Relaxed structures: P63mc PbI2(0001) [4H polytype] on F-43m CdTe(111)A

4 cells of PbI2(0001) on 4 of CdTe(111)A, with [2-1-10] along [10-1]; the film is strained by +1.0% and +1.0% in the plane and −1.1% along its normal. The learned potential PET-MAD placed the film on the substrate, for up to three pairs of terminations. DFT then relaxed up to 6 Å on each side of the interface, with the rest of the substrate held and the rest of the film rigid, and the same atoms of each slab alone.

The slab of F-43m CdTe(111)A alone (24 Cd and 24 Te atoms), relaxed in r2SCAN+rVV10:
48
Lattice="9.2304 0 0 -4.6152 7.9938 0 0 0 33.6" pbc="T T F"
Cd 4.575 2.646 6.899
Te 0.01 0.002 7.533
Te 6.877 3.972 7.706
Te 4.629 0.021 7.762
Te 2.324 4 7.763
Cd 2.152 1.244 8.787
Cd 7.095 1.246 8.782
Cd -0.046 5.311 8.774
Cd 4.617 5.52 8.782
Te 2.308 1.332 11.602
Te 6.923 1.332 11.602
Te 0 5.329 11.602
Te 4.615 5.329 11.602
Cd 0 2.665 12.544
Cd 4.615 2.665 12.544
Cd -2.308 6.662 12.544
Cd 2.308 6.662 12.544
Te 0 2.665 15.37
Te 4.615 2.665 15.37
Te -2.308 6.662 15.37
Te 2.308 6.662 15.37
Cd 0 0 16.312
Cd 4.615 0 16.312
Cd -2.308 3.997 16.312
Cd 2.308 3.997 16.312
Te 0 0 19.139
Te 4.615 0 19.139
Te -2.308 3.997 19.139
Te 2.308 3.997 19.139
Cd 2.308 1.332 20.081
Cd 6.923 1.332 20.081
Cd 0 5.329 20.081
Cd 4.615 5.329 20.081
Te 2.302 1.329 22.892
Te 6.917 1.327 22.892
Te -0.008 5.324 22.933
Te 4.607 5.324 22.891
Cd 4.613 2.658 23.827
Cd -0.004 2.634 23.885
Cd -2.332 6.667 23.881
Cd 2.321 6.665 23.884
Te -0.004 2.378 26.711
Te 4.615 2.652 26.68
Cd -2.128 4.107 26.702
Cd 2.132 4.085 26.701
Te -2.589 6.81 26.706
Te 2.541 6.789 26.71
Cd -0.018 7.764 26.702

The slab of F-43m CdTe(111)A alone (24 Cd and 24 Te atoms), relaxed in r2SCAN+rVV10:
48
Lattice="9.2304 0 0 -4.6152 7.9938 0 0 0 35.84" pbc="T T F"
Te 4.694 0.045 6.755
Te 9.175 0.044 6.754
Te 6.935 3.925 6.75
Cd 2.319 0.763 7.958
Cd 6.935 1.339 7.977
Cd -0.489 5.624 7.959
Cd 5.13 5.624 7.965
Te 2.308 1.342 10.713
Te 0.007 5.325 10.716
Te 4.607 5.325 10.717
Te 6.923 1.333 10.795
Cd 0 2.665 11.673
Cd 4.615 2.665 11.673
Cd -2.308 6.662 11.673
Cd 2.308 6.662 11.673
Te 0 2.665 14.5
Te 4.615 2.665 14.5
Te -2.308 6.662 14.5
Te 2.308 6.662 14.5
Cd 0 0 15.442
Cd 4.615 0 15.442
Cd -2.308 3.997 15.442
Cd 2.308 3.997 15.442
Te 0 0 18.268
Te 4.615 0 18.268
Te -2.308 3.997 18.268
Te 2.308 3.997 18.268
Cd 2.308 1.332 19.21
Cd 6.923 1.332 19.21
Cd 0 5.329 19.21
Cd 4.615 5.329 19.21
Te 2.308 1.332 22.036
Te 6.923 1.332 22.036
Te 0 5.329 22.036
Te 4.615 5.329 22.036
Cd 0.003 2.666 22.761
Cd -2.307 6.651 22.985
Cd 2.312 6.651 22.994
Cd 4.618 2.701 23.175
Te -0.018 2.504 25.498
Te -2.197 6.5 25.82
Te 2.21 6.496 25.834
Cd 4.622 7.817 25.895
Te 4.6 2.95 26.146
Cd 4.624 0.193 26.17
Cd -1.901 3.841 27.189
Cd 1.886 3.829 27.184
Te -0.003 4.301 29.131
